Relaxed structures: I4/mmm CaO2(001) on F-43m CdS(110)

9 cells of CaO2(001) on 4 of CdS(110), with [130] along [1-1-1]; the film is strained by +3.4% and −2.5% in the plane and −0.4% along its normal. The learned potential PET-MAD placed the film on the substrate, for up to three pairs of terminations. DFT then relaxed up to 6 Å on each side of the interface, with the rest of the substrate held and the rest of the film rigid, and the same atoms of each slab alone.

The strained slab of I4/mmm CaO2(001) alone (54 Ca and 108 O atoms), relaxed in r2SCAN+rVV10:
162
Lattice="8.2902 5.862 0 -8.2902 5.862 0 0 0 32" pbc="T T F"
O 0.257 1.813 6.991
O -2.506 3.766 6.991
O 2.104 4.415 6.99
O 6.71 5.067 6.99
O -5.269 5.721 6.99
O -0.659 6.369 6.991
O 3.946 7.02 6.991
O -3.423 8.323 6.99
O 1.183 8.974 6.991
Ca -2.045 1.469 7.801
Ca 2.56 2.121 7.801
Ca -4.808 3.423 7.801
Ca -0.203 4.075 7.802
Ca 4.403 4.726 7.801
Ca -7.572 5.377 7.802
Ca -2.967 6.028 7.802
Ca 1.639 6.68 7.802
Ca -1.125 8.634 7.8
O 0.257 1.788 8.494
O -2.506 3.742 8.494
O 2.096 4.396 8.494
O 6.701 5.047 8.494
O -5.27 5.696 8.494
O -0.668 6.351 8.494
O 3.938 7.001 8.494
O -3.432 8.304 8.494
O 1.174 8.955 8.494
O -2.042 1.568 10.309
O 2.565 2.218 10.309
O -4.804 3.523 10.309
O -0.197 4.173 10.309
O 4.41 4.822 10.309
O -7.568 5.476 10.309
O -2.961 6.126 10.309
O 1.647 6.777 10.309
O -1.117 8.731 10.309
Ca 0.263 1.829 11.033
Ca -2.501 3.783 11.036
Ca 2.106 4.433 11.037
Ca 6.712 5.084 11.038
Ca -5.264 5.737 11.037
Ca -0.657 6.387 11.036
Ca 3.949 7.038 11.035
Ca -3.421 8.342 11.033
Ca 1.185 8.993 11.034
O 2.569 2.09 11.793
O -0.195 4.044 11.793
O 4.411 4.695 11.793
O -2.958 5.998 11.793
O 1.648 6.649 11.793
O 6.253 7.301 11.793
O -1.116 8.603 11.793
O 3.49 9.255 11.793
O 0.727 11.209 11.793
O 0.266 1.764 13.595
O -2.498 3.718 13.595
O 2.108 4.37 13.595
O 6.714 5.021 13.595
O -5.261 5.672 13.595
O -0.655 6.324 13.595
O 3.95 6.975 13.595
O -3.419 8.278 13.595
O 1.187 8.929 13.595
Ca -2.037 1.439 14.347
Ca 2.569 2.091 14.347
Ca -4.8 3.393 14.347
Ca -0.194 4.045 14.347
Ca 4.411 4.696 14.347
Ca -7.563 5.347 14.347
Ca -2.958 5.999 14.347
Ca 1.648 6.65 14.347
Ca -1.115 8.604 14.347
O 0.266 1.764 15.098
O -2.497 3.718 15.098
O 2.108 4.37 15.098
O 6.714 5.021 15.098
O -5.261 5.672 15.098
O -0.655 6.324 15.098
O 3.95 6.975 15.098
O -3.418 8.278 15.098
O 1.187 8.929 15.098
O 2.569 2.09 16.9
O -0.195 4.044 16.9
O 4.411 4.695 16.9
O -2.958 5.998 16.9
O 1.648 6.649 16.9
O 6.253 7.301 16.9
O -1.116 8.603 16.9
O 3.49 9.255 16.9
O 0.726 11.209 16.9
Ca 0.266 1.765 17.651
Ca -2.497 3.719 17.651
Ca 2.108 4.37 17.651
Ca 6.714 5.022 17.651
Ca -5.261 5.673 17.651
Ca -0.655 6.324 17.651
Ca 3.951 6.976 17.651
Ca -3.418 8.278 17.651
Ca 1.187 8.93 17.651
O 2.569 2.09 18.402
O -0.195 4.044 18.402
O 4.411 4.695 18.402
O -2.958 5.998 18.402
O 1.648 6.649 18.402
O 6.253 7.301 18.402
O -1.116 8.603 18.402
O 3.49 9.255 18.402
O 0.727 11.209 18.402
O 0.266 1.764 20.204
O -2.498 3.718 20.204
O 2.108 4.37 20.204
O 6.714 5.021 20.204
O -5.261 5.672 20.204
O -0.655 6.324 20.204
O 3.95 6.975 20.204
O -3.419 8.278 20.204
O 1.187 8.929 20.204
Ca 2.558 2.093 20.939
Ca -0.205 4.047 20.939
Ca 4.4 4.699 20.939
Ca -2.969 6.001 20.939
Ca 1.637 6.653 20.939
Ca 6.243 7.304 20.939
Ca -1.126 8.607 20.939
Ca 3.479 9.258 20.939
Ca 0.716 11.212 20.939
O 0.249 1.77 21.7
O -2.514 3.724 21.7
O 2.091 4.375 21.7
O 6.697 5.027 21.7
O -5.278 5.678 21.7
O -0.672 6.329 21.7
O 3.934 6.981 21.7
O -3.435 8.283 21.7
O 1.17 8.935 21.7
O 2.568 2.091 23.532
O -0.196 4.045 23.532
O 4.41 4.696 23.532
O -2.959 5.999 23.532
O 1.646 6.65 23.532
O 6.252 7.301 23.532
O -1.117 8.604 23.532
O 3.489 9.255 23.532
O 0.725 11.209 23.532
Ca 0.262 1.763 24.217
Ca -2.502 3.717 24.217
Ca 2.104 4.369 24.217
Ca 6.71 5.02 24.217
Ca -5.265 5.671 24.217
Ca -0.659 6.323 24.217
Ca 3.946 6.974 24.217
Ca -3.423 8.277 24.217
Ca 1.183 8.928 24.217
O 2.563 2.084 25.04
O -0.2 4.038 25.04
O 4.406 4.689 25.04
O -2.963 5.992 25.04
O 1.642 6.644 25.04
O 6.248 7.295 25.04
O -1.121 8.598 25.04
O 3.485 9.249 25.04
O 0.721 11.203 25.04
